Relaxed surfaces of Pd10LuTi4Ni8Sc (P4mm)

Miller indices refer to the conventional cell with roughly a = 3.8 Å, c = 22.4 Å. A slab's termination, or an adsorbate's site, needn't be the most stable one. Unless it was free, the lattice is the bulk crystal's, which may come from another functional.

A (001) slab (1 Lu, 8 Ni, 10 Pd, 1 Sc and 4 Ti atoms), relaxed in r2SCAN with the first 13 atoms held:
24
Lattice="3.832 0 0 0 3.832 0 0 0 35.5469" pbc="T T F"
Ti 0 0 12.949
Ni 1.916 1.916 12.968
Ni 1.916 0 14.603
Ni 0 1.916 14.603
Ni 1.916 1.916 16.239
Ti 0 0 16.26
Ni 1.916 0 17.866
Ni 0 1.916 17.866
Pd 1.916 1.916 19.605
Ti 0 0 19.717
Pd 1.916 0 21.59
Pd 0 1.916 21.59
Pd 1.916 1.916 23.669
Pd 1.916 0 7.662
Pd 0 1.916 7.662
Ti 0 0 9.456
Pd 1.916 1.916 9.61
Ni 1.916 0 11.354
Ni 0 1.916 11.354
Sc 0 0 23.721
Pd 1.916 0 25.747
Pd 0 1.916 25.747
Pd 1.916 1.916 27.79
Lu 0 0 27.89

A (001) slab (1 Lu, 8 Ni, 10 Pd, 1 Sc and 4 Ti atoms), relaxed in r2SCAN with the first 12 atoms held:
24
Lattice="3.832 0 0 0 3.832 0 0 0 35.5841" pbc="T T F"
Ni 1.916 0 13.555
Ni 0 1.916 13.555
Ti 0 0 15.163
Ni 1.916 1.916 15.181
Ni 1.916 0 16.817
Ni 0 1.916 16.817
Ti 0 0 18.473
Ni 1.916 1.916 18.452
Ni 1.916 0 20.079
Ni 0 1.916 20.079
Pd 1.916 1.916 21.819
Ti 0 0 21.93
Lu 0 0 7.598
Pd 1.916 1.916 7.8
Pd 1.916 0 9.831
Pd 0 1.916 9.831
Ti 0 0 11.739
Pd 1.916 1.916 11.805
Pd 1.916 0 23.801
Pd 0 1.916 23.801
Pd 1.916 1.916 25.882
Sc 0 0 25.991
Pd 1.916 0 27.92
Pd 0 1.916 27.92

A (100) slab (3 Lu, 24 Ni, 30 Pd, 3 Sc and 12 Ti atoms), relaxed in r2SCAN with the first 24 atoms held:
72
Lattice="3.832 0 0 0 22.4563 0 0 0 24.8201" pbc="T T F"
Pd 0 0.006 11.452
Pd 1.916 2.182 11.452
Pd 0 4.331 11.452
Pd 1.916 6.313 11.452
Ni 0 8.053 11.452
Ni 1.916 9.679 11.452
Ni 0 11.315 11.452
Ni 1.916 12.95 11.452
Ni 0 14.577 11.452
Pd 1.916 16.317 11.452
Pd 0 18.301 11.452
Pd 1.916 20.38 11.452
Pd 1.916 0.006 13.368
Lu 0 2.118 13.368
Pd 1.916 4.331 13.368
Ti 0 6.203 13.368
Ni 1.916 8.053 13.368
Ti 0 9.661 13.368
Ni 1.916 11.315 13.368
Ti 0 12.971 13.368
Ni 1.916 14.577 13.368
Ti 0 16.428 13.368
Pd 1.916 18.301 13.368
Sc 0 20.453 13.368
Pd 0 0.019 7.467
Pd 1.916 2.198 7.456
Pd 0 4.346 7.518
Pd 1.916 6.397 7.627
Pd 1.916 16.239 7.637
Pd 0 18.29 7.556
Pd 1.916 20.373 7.551
Ni 0 8.108 7.908
Ni 1.916 9.705 7.885
Ni 0 11.315 7.913
Ni 1.916 12.924 7.885
Ni 0 14.523 7.91
Pd 1.916 0.015 9.432
Lu 0 2.122 9.382
Pd 1.916 4.306 9.443
Ti 0 6.181 9.425
Ti 0 16.443 9.437
Sc 0 20.461 9.401
Pd 1.916 18.327 9.466
Ni 1.916 8.018 9.583
Ti 0 9.661 9.619
Ni 1.916 11.315 9.645
Ti 0 12.967 9.62
Ni 1.916 14.609 9.584
Ni 0 8.026 15.238
Ni 1.916 9.674 15.171
Ni 0 11.316 15.231
Ni 1.916 12.957 15.17
Ni 0 14.604 15.239
Pd 1.916 6.237 15.251
Pd 1.916 16.389 15.251
Pd 0 0.034 15.431
Pd 0 4.28 15.401
Pd 0 18.34 15.382
Pd 1.916 20.397 15.411
Pd 1.916 2.176 15.466
Ni 1.916 8.062 16.923
Ni 1.916 11.316 16.867
Ni 1.916 14.567 16.924
Ti 0 6.405 17.103
Ti 0 9.672 17.102
Ti 0 12.96 17.103
Ti 0 16.225 17.106
Pd 1.916 4.418 17.339
Pd 1.916 18.238 17.312
Sc 0 20.396 17.257
Pd 1.916 0.003 17.366
Lu 0 2.184 17.423

A (101) slab (3 Lu, 24 Ni, 30 Pd, 3 Sc and 12 Ti atoms), relaxed in r2SCAN with the first 27 atoms held:
72
Lattice="3.832 0 0 0 22.7809 0 0 0 26.407" pbc="T T F"
Ni 0 14.047 11.232
Pd 1.916 3.625 11.397
Pd 1.916 15.762 11.525
Ti 0 5.47 11.712
Pd 0 17.718 11.859
Ni 1.916 7.293 12.023
Pd 1.916 19.768 12.208
Ti 0 8.878 12.294
Ni 1.916 10.509 12.572
Pd 0 21.82 12.559
Pd 1.916 1.184 12.925
Ti 0 12.141 12.851
Ni 1.916 13.725 13.121
Pd 0 3.303 13.286
Ti 0 15.55 13.432
Pd 1.916 5.256 13.619
Pd 1.916 17.396 13.747
Ni 0 6.971 13.912
Sc 0 19.517 14.109
Ni 1.916 8.575 14.186
Pd 1.916 21.497 14.447
Ni 0 10.187 14.461
Ni 1.916 11.799 14.736
Lu 0 0.799 14.803
Ni 0 13.402 15.01
Pd 1.916 2.98 15.175
Pd 1.916 15.117 15.302
Pd 1.916 4.69 7.503
Pd 1.916 16.153 7.935
Pd 0 18.282 8.043
Ti 0 6.352 8.08
Pd 1.916 20.383 8.368
Ni 1.916 7.941 8.523
Ti 0 9.551 8.622
Pd 0 22.513 8.627
Pd 1.916 1.951 8.948
Ni 1.916 11.117 9.125
Ti 0 12.766 9.133
Pd 0 3.983 9.375
Ni 1.916 14.225 9.53
Ti 0 16.179 9.609
Pd 1.916 5.861 9.898
Pd 1.916 18.066 9.922
Ni 0 7.615 10.186
Sc 0 20.192 10.19
Ni 1.916 9.208 10.525
Pd 1.916 22.178 10.557
Ni 0 10.832 10.74
Lu 0 1.458 10.857
Ni 1.916 12.437 11.082
Ti 0 4.812 15.571
Pd 0 17.083 15.72
Ni 1.916 6.612 15.755
Ti 0 8.235 15.993
Pd 1.916 19.088 16.102
Ni 1.916 9.878 16.228
Ti 0 11.504 16.542
Pd 0 21.131 16.454
Pd 1.916 0.475 16.855
Ni 1.916 13.224 16.968
Pd 0 2.507 17.141
Ti 0 14.789 17.129
Pd 1.916 4.627 17.361
Ni 0 6.407 17.414
Pd 1.916 16.674 17.632
Ni 1.916 8.003 17.706
Ni 0 9.592 17.935
Sc 0 18.784 17.924
Ni 1.916 11.163 18.211
Ni 0 12.761 18.45
Pd 1.916 20.786 18.379
Lu 0 0.034 18.662

A (112) slab (4 Lu, 32 Ni, 40 Pd, 4 Sc and 16 Ti atoms), relaxed in r2SCAN with the first 36 atoms held:
96
Lattice="5.4193 0 0 0 23.1009 0 0 0 25.1329" pbc="T T F"
Ni 1.355 6.239 10.484
Ni 4.064 6.239 10.484
Pd 2.71 14.59 11.105
Ti 0 14.698 11.132
Ni 1.355 9.41 11.249
Ni 4.064 9.41 11.249
Pd 1.355 20.882 11.23
Pd 4.064 20.882 11.23
Ti 2.71 4.123 11.367
Pd 0 4.23 11.393
Ni 1.355 12.581 12.014
Ni 4.064 12.581 12.014
Pd 2.71 18.54 12.059
Sc 0 18.611 12.076
Pd 1.355 1.986 12.245
Pd 4.064 1.986 12.245
Ni 0 7.502 12.182
Ti 2.71 7.484 12.178
Ni 0 10.682 12.95
Pd 1.355 16.202 12.888
Pd 4.064 16.202 12.888
Ti 2.71 10.702 12.955
Lu 0 22.617 13.043
Ni 1.355 5.603 13.118
Ni 4.064 5.603 13.118
Pd 2.71 22.679 13.058
Pd 0 13.954 13.739
Ti 2.71 14.063 13.766
Ni 1.355 8.774 13.883
Ni 4.064 8.774 13.883
Pd 1.355 20.246 13.864
Pd 4.064 20.246 13.864
Ti 0 3.487 14.001
Pd 2.71 3.594 14.027
Ni 1.355 11.945 14.648
Ni 4.064 11.945 14.648
Pd 1.37 17.397 7.635
Pd 4.049 17.397 7.635
Lu 0 0.889 7.686
Pd 2.71 0.926 7.747
Ni 0 11.831 8.014
Ti 2.71 11.802 8.045
Ni 1.266 6.912 8.118
Ni 4.153 6.912 8.118
Pd 0 15.133 8.515
Pd 1.344 21.623 8.51
Pd 4.076 21.623 8.51
Ti 2.71 15.419 8.629
Pd 2.71 4.876 8.743
Ni 1.369 9.903 8.705
Ni 4.051 9.903 8.705
Ti 0 4.905 8.862
Pd 0 19.244 9.332
Sc 2.71 19.275 9.342
Ni 1.41 13.228 9.426
Ni 4.009 13.228 9.426
Pd 1.343 2.665 9.465
Pd 4.076 2.665 9.465
Ti 0 8.087 9.7
Ni 2.71 8.104 9.685
Pd 1.347 16.885 10.244
Pd 4.072 16.885 10.244
Lu 2.71 0.166 10.345
Pd 0 0.265 10.341
Ti 0 11.278 10.266
Ni 2.71 11.279 10.34
Pd 0 17.867 14.724
Ni 2.71 6.91 14.792
Sc 2.71 17.975 14.768
Pd 1.349 1.297 14.899
Pd 4.071 1.297 14.899
Ti 0 6.91 14.866
Ti 0 10.097 15.431
Ni 2.71 10.08 15.446
Pd 1.343 15.511 15.647
Pd 4.076 15.511 15.647
Ni 1.413 4.965 15.7
Ni 4.006 4.965 15.7
Pd 0 21.969 15.834
Lu 2.71 21.959 15.851
Ti 0 13.275 16.272
Ni 1.368 8.284 16.429
Ni 4.051 8.284 16.429
Pd 2.71 13.307 16.389
Ti 2.71 2.778 16.503
Pd 0 3.07 16.616
Pd 1.34 19.521 16.581
Pd 4.08 19.521 16.581
Ni 1.267 11.269 17.016
Ni 4.153 11.269 17.016
Ni 0 6.353 17.117
Ti 2.71 6.387 17.088
Pd 2.71 17.215 17.305
Sc 0 17.258 17.269
Pd 1.363 0.831 17.524
Pd 4.056 0.831 17.524
